Orthorhombic Rb2H4SeSI2 from first principles

This crystal was built from RbH2SeI (Pmma; itself a constructed crystal) by replacing 50% of the Se by S in an ordered pattern.

We optimised the atoms and lattice with plane-wave r2SCAN in our DFT code, keeping the symmetry. We then ran the hybrid HSE06 (VASP) on the result. For comparison we relaxed it with PBEsol (our DFT code).

Computing times, on virtual CPUs of a shared AMD EPYC server
Method | k-points | One run
r2SCAN (our DFT code) | 2×5×4 | 58 s on 1 CPU
PBEsol (our DFT code) | 2×5×4 | 29 s on 1 CPU
r2SCAN+D3(BJ)-ATM (our DFT code) | 2×5×4 | 32 s on 1 CPU
HISS (our DFT code) | 1×3×2 | 47 s on 1 CPU
HSE06 (VASP) | 1×3×2 | not given
HSE06+BSE (VASP) | 2×5×4 | not given
One run is the wall time to compute the 10-atom cell from scratch, at fixed geometry with those k-points, plus any analysis of its bands, orbitals and charges, which differs between methods. The time of a method with +BSE in its name includes its semilocal bands and screening, but not the run whose gap it borrows.

Spin-orbit coupling is left out of the properties listed below, though the crystal holds I. The formation energy's elemental references include the I2 molecule and the S8 molecule.

The crystal is orthorhombic (Pmm2). Its primitive cell in extended XYZ format, in Å:
10
Lattice="10.0984 0 0 0 5.2505 0 0 0 6.3439" pbc="T T T"
H 2.525 0.98 2.829
H 7.574 4.194 3.584
H 2.525 4.27 2.829
H 7.574 1.057 3.584
S 2.525 0 3.763
Se 7.574 0 2.549
Rb 0.023 0 6.235
Rb 5.027 0 6.235
I 2.525 2.625 0.539
I 7.574 2.625 5.917

At 0 K, r2SCAN finds a vibration that is very soft or unstable.

Property | r2SCAN | HSE06 | PBEsol
Band gap (eV) | 4.16 | 4.59 | 3.61
Formation energy (eV/atom) | −0.774 | n/a | −0.704
Volume per atom (Å³) | 33.64 | n/a | 31.35
Harmonic-mean electron mass (m_e) | 0.410 | n/a | 0.370
Harmonic-mean hole mass (m_e) | 1.10 | n/a | 0.80

In r2SCAN the gap is direct; the valence edge is mainly I p; the conduction edge is mainly Rb s. OFR2 in the program VASP has no result, as it failed a test of convergence. The machine-learned potential PET-OMAD-S+D3(BJ) has no result, as it relaxes the crystal to another structure. Excitons were added by the Bethe-Salpeter equation (HSE06+BSE, in VASP), on PBEsol bands moved rigidly to the gap of HSE06. In tests, such excitons' binding energies lay up to 35% above those of published calculations. The ions are held still. In a polar crystal their screening weakens the real binding, at times severalfold if it is well under 1 eV. The equation's k-mesh and limited bands can put its refractive index 5% off, or 10% near the absorption edge. HSE06's gap is often 1 to 3 eV too narrow in a wide-gap crystal, and about 1 eV in a thin film, which puts the excitons too low by as much, and an index up to 15% too high. In HSE06+BSE, the lowest direct exciton's binding energy is 1.31 eV and the mean refractive index at 589 nm is 1.93. The binding energy counts from the smallest direct gap, and that exciton is dark or weak.